Relaxed point defects in KDySe2 (R-3m)

Each is one defect in a periodic cell, named by the atoms that it adds and removes. Nearby atoms may have rearranged, and its site needn't be the most stable one. Unless it was free, the lattice is the bulk crystal's, which may come from another functional.

Se in place of one Dy atom (Dy11K12Se25, charge -2, atomic moments summing to 0.7 μB), relaxed in r2SCAN+rVV10:
48
Lattice="-8.3304 2.4048 -7.5524 -2.0826 -8.4167 -7.5524 -10.413 1.2024 7.5524" pbc="T T T"
Dy -10.404 -3.607 -11.312
Se -8.342 -2.422 -9.754
Se -10.437 -6.007 -9.723
Se -6.304 -5.998 -9.728
Se -12.404 -2.358 -9.698
K -16.719 -4.775 -7.583
K -12.465 -4.815 -7.456
K -8.397 -4.764 -7.486
K -4.236 -4.774 -7.532
K -6.276 -1.303 -7.461
K -14.516 -1.173 -7.513
K -10.377 -1.109 -7.515
Se -7.829 -7.213 -5.515
Se -10.416 -3.431 -5.386
Se -4.168 -7.186 -5.294
Se -18.756 -3.606 -5.322
Se -14.611 -3.606 -5.348
Se -6.233 -3.591 -5.278
Se -12.542 0.035 -5.28
Se -8.345 0.044 -5.296
Se -10.113 -7.09 -4.648
Dy -12.471 -2.469 -3.769
Dy -16.661 -2.405 -3.759
Dy -4.148 -2.369 -3.769
Dy -10.463 1.219 -3.752
Dy -6.27 1.2 -3.753
Dy -14.73 1.332 -3.815
Dy -14.542 -5.946 -3.707
Dy -8.402 -2.471 -3.746
Dy -6.216 -5.91 -3.588
Se -14.621 -1.15 -2.263
Se -10.441 -1.175 -2.171
Se -6.228 -1.176 -2.195
Se -2.044 -1.206 -2.226
Se -12.537 2.427 -2.167
Se -12.633 -4.74 -2.146
Se -8.214 -4.73 -2.126
Se -16.747 2.189 -2
K -10.444 -3.666 -0.072
K -4.006 -0.093 -0.096
K -12.623 -0.045 -0.057
K -12.486 -7.15 -0.005
K -8.336 -0.033 -0.013
Se -10.672 1.09 2.132
Se -8.367 -2.472 2.164
Se -12.512 -2.43 2.22
Se -14.601 1.228 2.235
Dy -10.37 -1.19 3.766

Se in place of one Dy atom (Dy11K12Se25, charge -4, atomic moments summing to 0.7 μB), relaxed in r2SCAN+rVV10:
48
Lattice="-8.3304 2.4048 -7.5524 -2.0826 -8.4167 -7.5524 -10.413 1.2024 7.5524" pbc="T T T"
Dy -10.39 -3.54 -11.335
Se -6.286 -5.969 -9.798
Se -8.334 -2.374 -9.812
Se -10.43 -5.97 -9.746
Se -12.436 -2.36 -9.748
K -16.679 -4.78 -7.596
K -10.352 -1.093 -7.571
K -8.371 -4.768 -7.516
K -4.241 -4.801 -7.542
K -12.472 -4.744 -7.511
K -6.327 -1.562 -7.361
Se -7.828 -7.217 -5.672
Se -18.743 -3.584 -5.359
Se -14.603 -3.538 -5.4
Se -10.387 -3.422 -5.406
Se -4.069 -7.202 -5.317
Se -8.334 0.03 -5.299
Se -12.507 0.055 -5.297
Se -6.22 -3.638 -5.229
Dy -14.52 -5.949 -3.856
Dy -12.463 -2.446 -3.792
Dy -4.123 -2.372 -3.765
Dy -16.673 -2.344 -3.797
Dy -10.439 1.22 -3.778
Dy -6.267 1.223 -3.759
Dy -14.758 1.484 -3.791
Dy -6.309 -6.023 -3.749
Dy -8.392 -2.478 -3.714
Se -14.615 -1.184 -2.323
Se -2.006 -1.149 -2.275
Se -12.664 -4.704 -2.173
Se -10.417 -1.156 -2.161
Se -6.225 -1.141 -2.186
Se -12.5 2.43 -2.191
Se -8.167 -4.709 -2.103
Se -16.675 1.864 -1.644
K -12.429 -7.144 -0.056
K -10.435 -3.62 -0.077
K -12.761 -0.072 -0.134
K -3.929 -0.063 -0.115
K -6.165 -3.505 0.027
K -8.322 0.173 0.175
Se -10.895 1.181 1.857
Se -8.345 -2.413 2.137
Se -12.492 -2.371 2.207
Se -14.687 1.209 2.222
Dy -10.196 -0.894 3.731
Se -8.272 1.131 3.741

K in place of one Se atom (Dy12K13Se23, charge +1), loosely relaxed in r2SCAN+rVV10:
48
Lattice="-8.3304 2.4048 -7.5524 -2.0826 -8.4167 -7.5524 -10.413 1.2024 7.5524" pbc="T T T"
Dy -10.421 -3.608 -11.44
Se -6.279 -6.061 -9.775
Se -12.468 -2.424 -9.826
Se -8.393 -2.405 -9.775
K -10.486 -6.021 -8.217
K -16.709 -4.794 -7.608
K -10.422 -1.173 -7.611
K -7.927 -4.583 -7.488
K -12.959 -4.54 -7.485
Se -8.349 -7.21 -5.475
Se -10.422 -3.622 -5.477
Se -4.169 -7.205 -5.421
Se -18.738 -3.605 -5.378
Se -12.512 -0.008 -5.398
Se -8.323 -0.009 -5.421
Se -14.677 -3.555 -5.278
Se -6.149 -3.551 -5.324
Dy -10.402 -6.004 -3.866
Dy -10.412 1.201 -3.933
Dy -6.258 1.197 -3.878
Dy -14.57 -6.009 -3.819
Dy -6.24 -6.012 -3.847
Dy -12.504 -2.401 -3.809
Dy -8.326 -2.398 -3.848
Dy -4.114 -2.374 -3.781
Dy -14.579 1.196 -3.81
Dy -16.715 -2.43 -3.708
Se -12.47 -4.81 -2.283
Se -8.318 -4.802 -2.287
Se -10.392 -1.172 -2.289
Se -6.249 -1.175 -2.274
Se -2.042 -1.179 -2.255
Se -16.651 2.427 -2.285
Se -12.456 2.407 -2.289
Se -14.568 -1.193 -2.225
K -12.479 -7.204 -0.053
K -14.517 -3.608 -0.058
K -10.417 -3.649 -0.056
K -12.491 0.003 -0.06
K -4.148 -0.021 -0.061
K -16.636 0.054 -0.057
K -6.259 -3.61 -0.045
K -8.32 -0.508 0.062
Se -10.38 1.225 2.08
Se -12.461 -2.401 2.16
Se -14.563 1.234 2.164
Se -8.336 -2.506 2.268
Dy -10.408 -1.194 3.731

K in place of one Se atom (Dy12K13Se23, charge +3), relaxed in r2SCAN+rVV10:
48
Lattice="-8.3304 2.4048 -7.5524 -2.0826 -8.4167 -7.5524 -10.413 1.2024 7.5524" pbc="T T T"
Dy -10.394 -3.217 -11.646
Se -6.367 -6.077 -9.764
Se -12.39 -2.474 -9.792
Se -8.449 -2.474 -9.768
K -10.471 -5.994 -9.679
K -16.653 -4.784 -7.597
K -4.185 -4.825 -7.576
K -10.394 -1.189 -7.562
K -6.272 -1.212 -7.575
K -12.721 -4.666 -7.373
K -8.125 -4.693 -7.366
Se -12.709 -0.123 -5.491
Se -8.312 -7.227 -5.359
Se -10.416 -3.584 -5.361
Se -14.668 -3.606 -5.273
Se -6.173 -3.565 -5.287
Se -4.055 -7.269 -5.236
Se -18.827 -3.654 -5.235
Se -8.324 0.12 -5.238
Dy -10.764 0.998 -4.116
Dy -5.91 1.027 -4.081
Dy -10.383 -5.994 -3.801
Dy -6.224 -6.01 -3.791
Dy -12.559 -2.464 -3.752
Dy -8.317 -2.386 -3.79
Dy -14.661 1.18 -3.753
Dy -14.505 -6.011 -3.743
Dy -16.701 -2.426 -3.702
Dy -4.142 -2.391 -3.709
Se -8.313 -4.8 -2.251
Se -10.383 -1.096 -2.283
Se -12.383 2.379 -2.282
Se -12.473 -4.808 -2.196
Se -14.597 -1.212 -2.188
Se -2.058 -1.187 -2.19
Se -6.253 -1.084 -2.237
Se -16.648 2.423 -2.195
K -6.333 -3.656 -0.078
K -12.424 0.046 -0.138
K -12.475 -7.201 -0.004
K -10.387 -3.612 -0.047
K -4.146 0.013 -0.008
K -8.32 -0.253 0.171
Se -12.478 -2.181 2.076
Se -14.385 1.111 2.083
Se -10.382 1.224 2.187
Se -8.375 -2.478 2.276
Dy -10.375 -1.134 3.807

K in place of one Se atom (Dy12K13Se23, charge +2, atomic moments summing to 0.5 μB), loosely relaxed in r2SCAN+rVV10:
48
Lattice="-8.3304 2.4048 -7.5524 -2.0826 -8.4167 -7.5524 -10.413 1.2024 7.5524" pbc="T T T"
Dy -10.419 -3.497 -11.492
Se -6.303 -6.076 -9.774
Se -12.454 -2.436 -9.814
Se -8.416 -2.419 -9.773
K -10.425 -5.999 -8.147
K -16.714 -4.786 -7.61
K -10.418 -1.164 -7.606
K -12.972 -4.552 -7.489
K -7.88 -4.554 -7.471
Se -8.349 -7.208 -5.488
Se -10.419 -3.622 -5.486
Se -4.144 -7.222 -5.383
Se -12.546 -0.028 -5.424
Se -8.327 0.024 -5.383
Se -18.766 -3.619 -5.34
Se -14.688 -3.563 -5.278
Se -6.133 -3.54 -5.303
Dy -10.514 1.144 -3.972
Dy -10.393 -5.999 -3.868
Dy -6.159 1.144 -3.937
Dy -14.549 -6.006 -3.812
Dy -6.235 -6.008 -3.85
Dy -12.525 -2.421 -3.81
Dy -8.321 -2.394 -3.85
Dy -4.115 -2.374 -3.752
Dy -14.608 1.188 -3.811
Dy -16.716 -2.432 -3.705
Se -12.467 -4.81 -2.284
Se -8.319 -4.802 -2.295
Se -10.4 -1.164 -2.298
Se -6.254 -1.151 -2.262
Se -2.031 -1.171 -2.25
Se -16.649 2.431 -2.284
Se -12.456 2.397 -2.298
Se -14.578 -1.199 -2.226
K -10.417 -3.659 -0.059
K -14.52 -3.617 -0.057
K -6.274 -3.62 -0.056
K -12.493 0.004 -0.083
K -4.136 -0.023 -0.055
K -16.644 0.056 -0.057
K -12.477 -7.201 -0.049
K -8.341 -0.524 0.062
Se -12.47 -2.36 2.145
Se -14.53 1.206 2.146
Se -10.38 1.225 2.07
Se -8.348 -2.515 2.271
Dy -10.394 -1.177 3.739

Dy in place of one Se atom (Dy13K12Se23, charge +1, atomic moments summing to 1.7 μB), loosely relaxed in r2SCAN+rVV10:
48
Lattice="-8.3304 2.4048 -7.5524 -2.0826 -8.4167 -7.5524 -10.413 1.2024 7.5524" pbc="T T T"
Se -12.308 -4.917 -12.737
Dy -10.157 -3.3 -11.677
Dy -11.578 -5.353 -9.824
Se -12.366 -2.52 -9.847
Se -8.327 -2.359 -9.778
Se -6.296 -6.019 -9.722
K -16.607 -4.854 -7.573
K -10.395 -1.278 -7.596
K -8.32 -4.79 -7.529
K -12.711 -4.634 -7.126
Se -12.659 -0.167 -5.486
Se -18.625 -3.621 -5.394
Se -6.193 -3.639 -5.354
Se -8.234 -0.113 -5.428
Se -8.291 -7.236 -5.35
Se -10.401 -3.611 -5.307
Se -14.669 -3.598 -5.217
Dy -10.511 0.825 -4.145
Dy -10.382 -6.022 -3.776
Dy -6.235 -6.024 -3.822
Dy -8.273 -2.452 -3.788
Dy -4.138 -2.391 -3.78
Dy -14.554 1.179 -3.803
Dy -6.276 1.213 -3.773
Dy -14.607 -6.036 -3.695
Dy -12.522 -2.481 -3.706
Dy -16.658 -2.374 -3.706
Se -10.377 -1.223 -2.252
Se -12.328 2.359 -2.297
Se -12.469 -4.852 -2.166
Se -8.276 -4.862 -2.23
Se -14.535 -1.186 -2.176
Se -6.226 -1.207 -2.22
Se -2.071 -1.227 -2.175
Se -16.594 2.399 -2.212
K -6.328 -3.657 -0.054
K -12.437 0.109 -0.057
K -14.558 -3.635 -0.003
K -10.34 -3.591 -0.046
K -16.582 -0.031 -0.015
K -8.303 -0.024 0.015
K -4.148 -0.008 0.002
K -18.67 3.554 0.003
Se -12.458 -2.171 2.058
Se -8.325 -2.401 2.229
Se -14.587 1.234 2.245
Se -10.406 1.244 2.236
Dy -10.355 -1.121 3.782

Dy in place of one Se atom (Dy13K12Se23, charge +3), relaxed in r2SCAN+rVV10:
48
Lattice="-8.3304 2.4048 -7.5524 -2.0826 -8.4167 -7.5524 -10.413 1.2024 7.5524" pbc="T T T"
Dy -10.446 -3.661 -11.729
Se -6.186 -6.062 -9.803
Se -12.404 -2.535 -9.704
Se -8.437 -2.537 -9.687
Dy -10.421 -3.803 -8.424
K -16.74 -4.816 -7.616
K -6.242 -1.221 -7.52
K -13.066 -5.12 -7.421
K -7.744 -5.083 -7.376
K -10.353 -0.709 -7.41
Se -10.392 -3.66 -5.63
Se -4.233 -7.282 -5.413
Se -18.715 -3.653 -5.378
Se -8.334 -7.314 -5.348
Se -14.632 -3.594 -5.342
Se -6.131 -3.627 -5.265
Se -12.538 -0.006 -5.338
Se -8.291 0.087 -5.247
Dy -10.403 -6.103 -3.823
Dy -6.313 -6.098 -3.79
Dy -14.532 -6.02 -3.797
Dy -16.644 -2.453 -3.793
Dy -12.544 -2.407 -3.812
Dy -8.251 -2.386 -3.804
Dy -4.117 -2.345 -3.787
Dy -14.662 1.122 -3.785
Dy -10.504 1.156 -3.795
Dy -6.153 1.179 -3.79
Se -12.423 -4.804 -2.311
Se -8.344 -4.817 -2.302
Se -10.402 -1.243 -2.302
Se -12.566 2.334 -2.267
Se -14.605 -1.261 -2.222
Se -6.228 -1.209 -2.231
Se -2.059 -1.181 -2.25
Se -16.695 2.356 -2.224
K -12.459 -7.183 -0.064
K -14.488 -3.634 -0.072
K -10.37 -3.61 -0.076
K -12.521 -0.091 -0.059
K -8.344 0.007 -0.057
K -6.297 -3.619 -0.007
K -4.193 -0.066 -0.044
Se -8.397 -2.466 2.222
Se -12.487 -2.397 2.177
Se -10.405 1.117 2.191
Se -14.555 1.211 2.19
Dy -10.417 -1.196 3.75

Dy in place of one Se atom (Dy13K12Se23, charge +5), loosely relaxed in r2SCAN+rVV10:
48
Lattice="-8.3304 2.4048 -7.5524 -2.0826 -8.4167 -7.5524 -10.413 1.2024 7.5524" pbc="T T T"
Se -12.234 -4.918 -12.622
Dy -10.073 -3.101 -11.826
Dy -11.849 -5.075 -10.014
Se -12.342 -2.528 -9.811
Se -8.439 -2.475 -9.751
Se -6.32 -6.061 -9.689
K -16.612 -4.79 -7.551
K -10.353 -1.237 -7.546
K -8.209 -4.766 -7.418
K -12.692 -4.653 -7.017
Se -12.719 -0.212 -5.508
Se -8.284 -7.279 -5.336
Se -18.695 -3.654 -5.302
Se -10.378 -3.586 -5.29
Se -6.143 -3.58 -5.316
Se -8.26 0.045 -5.274
Se -14.685 -3.609 -5.176
Dy -10.681 0.717 -4.212
Dy -6.398 -5.911 -3.885
Dy -5.978 1.089 -3.922
Dy -8.272 -2.403 -3.76
Dy -4.107 -2.302 -3.771
Dy -14.704 1.098 -3.815
Dy -14.53 -6.02 -3.65
Dy -10.388 -6.009 -3.75
Dy -12.558 -2.514 -3.674
Dy -16.646 -2.427 -3.632
Se -12.209 2.412 -2.254
Se -8.279 -4.828 -2.227
Se -6.205 -1.161 -2.216
Se -10.375 -1.129 -2.247
Se -16.57 2.402 -2.178
Se -12.448 -4.847 -2.13
Se -14.551 -1.173 -2.147
Se -2.061 -1.232 -2.144
K -10.326 -3.581 -0.078
K -12.422 0.132 -0.098
K -6.38 -3.681 -0.032
K -14.557 -3.607 -0.007
K -16.648 -0.006 -0.001
K -4.138 -0.032 0.006
K -18.657 3.564 0.001
K -8.306 -0.155 0.11
Se -12.427 -2.066 2.022
Se -14.444 1.187 2.163
Se -8.401 -2.47 2.287
Se -10.372 1.228 2.252
Dy -10.345 -1.074 3.852

Dy in place of one Se atom (Dy13K12Se23, charge -1, atomic moments summing to 1.5 μB), loosely relaxed in r2SCAN+rVV10:
48
Lattice="-8.3304 2.4048 -7.5524 -2.0826 -8.4167 -7.5524 -10.413 1.2024 7.5524" pbc="T T T"
Dy -10.446 -3.729 -11.28
Se -6.242 -6.027 -9.757
Se -12.483 -2.377 -9.777
Se -8.347 -2.389 -9.759
K -16.644 -4.809 -7.567
K -10.401 -1.201 -7.622
K -8.299 -4.791 -7.536
K -12.594 -4.39 -7.305
Se -4.167 -7.08 -5.555
Se -8.221 -0.066 -5.555
Se -12.615 -0.07 -5.497
Se -6.21 -3.584 -5.377
Se -8.252 -7.214 -5.31
Se -18.747 -3.612 -5.319
Se -14.632 -3.558 -5.283
Se -10.375 -3.543 -5.316
Dy -10.394 1.22 -4.331
Dy -14.576 -5.998 -3.805
Dy -10.373 -5.987 -3.827
Dy -6.17 -5.986 -3.818
Dy -4.134 -2.383 -3.811
Dy -12.456 -2.344 -3.756
Dy -8.273 -2.343 -3.82
Dy -14.505 1.207 -3.756
Dy -16.691 -2.42 -3.71
Dy -6.377 1.239 -3.715
Se -12.451 -4.778 -2.254
Se -16.614 2.43 -2.256
Se -12.256 2.375 -2.25
Se -8.3 -4.785 -2.236
Se -14.528 -1.171 -2.205
Se -6.22 -1.207 -2.223
Se -2.04 -1.173 -2.235
Se -10.326 -0.978 -2.249
Dy -9.462 1.743 -1.599
K -12.424 -7.173 -0.077
K -14.548 -3.536 -0.069
K -16.588 -0.007 -0.069
K -4.162 0.016 -0.07
K -10.405 -3.587 -0.012
K -6.318 -3.644 -0.046
K -12.546 -0.025 0.06
K -8.015 -0.29 0.253
Se -10.358 1.235 2.059
Se -12.474 -2.463 2.224
Se -14.623 1.254 2.226
Se -8.316 -2.472 2.273
Dy -10.403 -1.203 3.748

Dy in place of one Se atom (Dy13K12Se23, charge -3), relaxed in r2SCAN+rVV10:
48
Lattice="-8.3304 2.4048 -7.5524 -2.0826 -8.4167 -7.5524 -10.413 1.2024 7.5524" pbc="T T T"
Dy -10.393 -3.549 -11.706
Se -12.334 -2.61 -9.797
Se -8.419 -2.45 -9.783
Se -6.321 -6.012 -9.72
Dy -11.423 -5.381 -9.369
K -16.591 -4.853 -7.562
K -10.402 -1.265 -7.559
K -14.59 -1.228 -7.565
K -8.262 -4.769 -7.447
K -12.772 -4.628 -6.977
Se -4.215 -7.197 -5.624
Se -8.237 -0.098 -5.48
Se -8.331 -7.214 -5.358
Se -18.627 -3.626 -5.416
Se -6.213 -3.602 -5.358
Se -12.529 -0.06 -5.447
Se -10.398 -3.597 -5.297
Se -14.697 -3.546 -5.168
Dy -10.333 1.173 -4.084
Dy -10.37 -6.024 -3.751
Dy -6.154 -6.036 -3.838
Dy -4.123 -2.477 -3.75
Dy -8.285 -2.415 -3.771
Dy -14.461 1.239 -3.766
Dy -6.312 1.201 -3.781
Dy -14.616 -6.05 -3.684
Dy -12.456 -2.351 -3.715
Dy -16.711 -2.333 -3.712
Se -12.472 -4.802 -2.173
Se -8.247 -4.847 -2.194
Se -6.241 -1.217 -2.188
Se -14.53 -1.146 -2.167
Se -10.345 -1.118 -2.24
Se -16.595 2.397 -2.184
Se -12.218 2.414 -2.236
Se -2.068 -1.235 -2.138
K -14.575 -3.547 -0.053
K -10.354 -3.566 -0.031
K -16.61 -0.033 -0.031
K -8.318 -0.012 0.032
K -4.23 -0.03 -0.036
K -12.425 0.087 -0.026
K -18.677 3.584 -0.034
Se -12.474 -2.268 2.082
Se -8.301 -2.381 2.222
Se -14.586 1.204 2.228
Se -10.428 1.207 2.27
Dy -10.401 -1.208 3.796

Dy in place of one Se atom (Dy13K12Se23, charge +2, atomic moments summing to 1 μB), loosely relaxed in r2SCAN+rVV10:
48
Lattice="-8.3304 2.4048 -7.5524 -2.0826 -8.4167 -7.5524 -10.413 1.2024 7.5524" pbc="T T T"
Se -12.309 -4.918 -12.725
Dy -10.142 -3.298 -11.736
Dy -11.643 -5.29 -9.784
Se -12.349 -2.533 -9.839
Se -8.358 -2.378 -9.785
Se -6.292 -6.027 -9.713
K -16.603 -4.846 -7.574
K -10.387 -1.263 -7.594
K -8.297 -4.792 -7.524
K -12.739 -4.623 -7.073
Se -12.671 -0.166 -5.483
Se -8.295 -7.245 -5.351
Se -18.634 -3.646 -5.382
Se -6.182 -3.631 -5.351
Se -8.222 -0.081 -5.404
Se -10.396 -3.608 -5.316
Se -14.688 -3.593 -5.199
Dy -10.515 0.805 -4.19
Dy -6.249 -6.017 -3.867
Dy -10.387 -6.022 -3.775
Dy -8.273 -2.451 -3.783
Dy -4.134 -2.363 -3.788
Dy -14.6 1.16 -3.813
Dy -6.212 1.181 -3.778
Dy -14.585 -6.026 -3.684
Dy -12.531 -2.486 -3.699
Dy -16.664 -2.381 -3.682
Se -10.38 -1.209 -2.265
Se -12.294 2.355 -2.293
Se -8.263 -4.867 -2.246
Se -12.46 -4.848 -2.161
Se -14.539 -1.177 -2.175
Se -6.215 -1.215 -2.223
Se -2.073 -1.232 -2.178
Se -16.588 2.4 -2.21
K -10.328 -3.594 -0.063
K -12.443 0.105 -0.057
K -6.334 -3.669 -0.049
K -14.555 -3.628 -0.009
K -8.303 -0.051 0.021
K -16.596 -0.027 -0.018
K -4.143 -0.011 0.002
K -18.67 3.557 -0.004
Se -12.456 -2.162 2.058
Se -8.342 -2.417 2.234
Se -14.569 1.237 2.24
Se -10.401 1.242 2.225
Dy -10.356 -1.115 3.789

Dy in place of one Se atom (Dy13K12Se23, charge +4, atomic moments summing to 0.5 μB), loosely relaxed in r2SCAN+rVV10:
48
Lattice="-8.3304 2.4048 -7.5524 -2.0826 -8.4167 -7.5524 -10.413 1.2024 7.5524" pbc="T T T"
Dy -10.439 -3.537 -11.736
Se -6.204 -6.083 -9.814
Se -8.46 -2.556 -9.674
Se -12.402 -2.538 -9.689
Dy -10.438 -3.732 -8.338
K -16.747 -4.804 -7.619
K -6.245 -1.229 -7.521
K -13.105 -5.128 -7.417
K -7.726 -5.078 -7.369
K -10.329 -0.653 -7.412
Se -10.389 -3.623 -5.601
Se -8.342 -7.316 -5.352
Se -4.195 -7.284 -5.356
Se -12.6 -0.045 -5.386
Se -18.747 -3.657 -5.326
Se -14.643 -3.596 -5.339
Se -6.125 -3.628 -5.254
Se -8.291 0.114 -5.216
Dy -10.621 1.082 -3.884
Dy -6.029 1.102 -3.898
Dy -10.398 -6.1 -3.815
Dy -6.321 -6.103 -3.795
Dy -14.502 -6.014 -3.792
Dy -16.64 -2.464 -3.785
Dy -12.57 -2.421 -3.796
Dy -8.238 -2.377 -3.79
Dy -4.11 -2.351 -3.781
Dy -14.69 1.115 -3.779
Se -12.421 -4.804 -2.301
Se -8.344 -4.817 -2.306
Se -10.408 -1.236 -2.314
Se -2.049 -1.171 -2.257
Se -12.558 2.32 -2.285
Se -14.619 -1.263 -2.214
Se -6.207 -1.191 -2.233
Se -16.699 2.363 -2.216
K -14.498 -3.642 -0.071
K -10.366 -3.619 -0.079
K -12.497 -0.096 -0.102
K -12.454 -7.161 -0.05
K -6.327 -3.63 -0.021
K -8.342 -0.083 -0.017
K -4.175 -0.048 -0.04
Se -12.483 -2.357 2.147
Se -14.484 1.168 2.138
Se -8.413 -2.483 2.236
Se -10.39 1.123 2.183
Dy -10.404 -1.171 3.75

Dy in place of one K atom (Dy13K11Se24, charge +2), relaxed in r2SCAN+rVV10:
48
Lattice="-8.3304 2.4048 -7.5524 -2.0826 -8.4167 -7.5524 -10.413 1.2024 7.5524" pbc="T T T"
Dy -10.41 -3.599 -11.401
Se -10.413 -6.014 -9.872
Se -6.31 -5.99 -9.807
Se -12.496 -2.456 -9.827
Se -8.34 -2.471 -9.807
K -16.52 -4.818 -7.552
K -12.474 -4.85 -7.554
K -8.377 -4.838 -7.56
K -4.215 -4.73 -7.554
K -10.479 -1.326 -7.554
K -6.199 -1.285 -7.553
Se -4.05 -7.288 -5.605
Se -18.854 -3.673 -5.605
Se -8.335 0.133 -5.603
Se -8.387 -7.226 -5.278
Se -10.452 -3.651 -5.279
Se -14.536 -3.632 -5.28
Se -6.249 -3.609 -5.346
Se -12.536 -0.023 -5.325
Dy -10.405 1.205 -3.856
Dy -6.271 -6.007 -3.811
Dy -16.636 -2.392 -3.793
Dy -8.338 -2.428 -3.812
Dy -4.194 -2.423 -3.763
Dy -6.238 1.2 -3.848
Dy -14.587 -6.011 -3.706
Dy -10.425 -6.02 -3.697
Dy -12.49 -2.381 -3.746
Dy -14.555 1.196 -3.745
Se -10.375 -1.164 -2.276
Se -6.291 -1.179 -2.276
Se -12.441 2.417 -2.276
Se -8.293 -4.79 -2.233
Se -14.58 -1.204 -2.21
Se -12.493 -4.941 -1.952
Se -16.771 2.471 -1.951
Se -1.974 -1.14 -1.948
K -6.249 -3.609 -0.002
K -10.349 -3.487 -0.002
K -12.451 0.027 0.003
K -8.353 0.037 -0.002
K -4.31 0.006 -0.002
Se -8.331 -2.358 2.272
Se -12.487 -2.339 2.252
Se -14.516 1.176 2.253
Se -10.415 1.201 2.314
Dy -10.416 -1.211 3.846
Dy -10.413 1.202 7.546
